Relaxed structures: InAs/In0.25Al0.75As0.25Sb0.75 on In0.875Al0.125As(001)

Each layer is strained to the substrate's lattice, and an alloy is one quasirandom cell.

A superlattice of the two layers (Al17As32In31Sb16), relaxed in r2SCAN:
96
Lattice="8.5334 0 0 0 8.5334 0 0 0 37.1051" pbc="T T T"
In 4.258 8.511 0.612
In 4.312 4.279 0.657
In 8.497 4.29 0.848
In 0.026 8.502 0.793
As 2.187 4.264 2.248
As 6.36 8.508 2.243
As 6.35 4.283 2.327
As 2.191 8.527 2.264
In 2.165 2.135 3.805
In 6.376 2.107 3.806
In 2.167 6.39 3.809
In 6.373 6.418 3.847
As 0.005 2.129 5.325
As 0.013 6.399 5.339
As 4.27 2.128 5.382
As 4.259 6.399 5.4
In 0.006 0.001 6.886
In 4.264 0.002 6.926
In 0.003 4.261 6.889
In 4.268 4.259 6.927
As 2.125 0.001 8.448
As 6.411 0 8.444
As 2.126 4.264 8.46
As 6.412 4.265 8.456
In 2.131 2.123 9.997
In 6.403 2.127 9.996
In 2.131 6.409 9.998
In 6.403 6.405 9.997
As 0.001 2.117 11.538
As 4.266 2.118 11.541
As 0 6.419 11.543
As 4.267 6.418 11.546
In 0.016 4.266 13.047
In 4.277 0.005 13.124
In 8.521 0.005 13.113
In 4.248 4.265 13.062
As 2.122 4.268 14.615
As 6.408 4.258 14.555
As 2.124 0.006 14.657
As 6.407 0.016 14.697
In 6.414 6.336 16.144
In 2.114 2.15 16.185
In 6.415 2.208 16.189
In 2.115 6.391 16.178
As 4.261 2.252 17.71
As 4.281 6.299 17.678
As 8.514 6.306 17.744
As 0.002 2.245 17.779
In 4.353 -0.001 19.095
Al 4.19 4.29 19.112
Al 0.08 4.293 19.188
In 8.421 8.53 19.202
As 2.175 4.37 20.578
Sb 6.361 4.259 20.659
As 6.334 0.009 20.826
Sb 2.167 8.451 20.754
Al 6.283 2.068 22.203
In 2.226 2.27 22.205
Al 2.251 6.266 22.198
Al 6.283 6.463 22.17
Sb 8.517 6.382 23.63
Sb 8.439 2.137 23.747
As 4.287 6.378 23.658
As 4.363 2.137 23.761
Al 4.319 4.282 25.068
Al 4.292 8.503 25.071
Al 8.492 4.296 25.239
Al 8.519 8.492 25.238
Sb 2.178 4.338 26.654
Sb 2.18 8.446 26.683
Sb 6.359 4.277 26.76
Sb 6.364 8.525 26.795
In 2.143 2.129 28.35
Al 2.151 6.387 28.331
Al 6.388 2.173 28.357
Al 6.387 6.366 28.351
Sb 4.27 6.316 29.906
Sb 8.532 6.323 29.906
Sb 4.348 2.229 30.014
Sb 8.451 2.221 30.022
Al 0.077 4.313 31.647
Al 4.192 4.31 31.616
In 4.377 8.505 31.599
In 8.392 8.501 31.657
As 2.162 4.371 33.045
Sb 6.373 4.287 33.151
Sb 2.149 8.445 33.212
As 6.348 8.516 33.338
Al 6.291 2.07 34.678
In 2.217 2.264 34.672
Al 2.243 6.264 34.669
Al 6.291 6.459 34.711
Sb 0.013 6.367 36.128
As 4.257 6.368 36.122
As 4.359 2.151 36.196
Sb 8.438 2.154 36.213
